Relaxed crystal structures

LiZrRhPb (F-43m), relaxed in r2SCAN:
{"group": "F-43m", "cell": {"a": 6.524}, "sites": [["Pb", "4a", 0, 0, 0], ["Zr", "4b", 0.5, 0.5, 0.5], ["Rh", "4c", 0.25, 0.25, 0.25], ["Li", "4d", 0.75, 0.75, 0.75]]}

ScMgRhPb (F-43m), relaxed in r2SCAN:
{"group": "F-43m", "cell": {"a": 6.668}, "sites": [["Pb", "4a", 0, 0, 0], ["Sc", "4b", 0.5, 0.5, 0.5], ["Rh", "4c", 0.25, 0.25, 0.25], ["Mg", "4d", 0.75, 0.75, 0.75]]}

ScMgRhPb (F-43m), relaxed in r2SCAN:
{"group": "F-43m", "cell": {"a": 6.752}, "sites": [["Mg", "4a", 0, 0, 0], ["Sc", "4b", 0.5, 0.5, 0.5], ["Rh", "4c", 0.25, 0.25, 0.25], ["Pb", "4d", 0.75, 0.75, 0.75]]}

LiZrRhPb (F-43m), relaxed in r2SCAN:
{"group": "F-43m", "cell": {"a": 6.663}, "sites": [["Li", "4a", 0, 0, 0], ["Zr", "4b", 0.5, 0.5, 0.5], ["Rh", "4c", 0.25, 0.25, 0.25], ["Pb", "4d", 0.75, 0.75, 0.75]]}

LiZrRhPb (P4mm), relaxed in r2SCAN:
{"group": "P4mm", "cell": {"a": 3.265, "c": 6.998}, "sites": [["Zr", "1a", 0, 0, 0], ["Rh", "1b", 0.5, 0.5, 0.2082], ["Li", "1a", 0, 0, 0.4178], ["Pb", "1b", 0.5, 0.5, 0.6651]]}
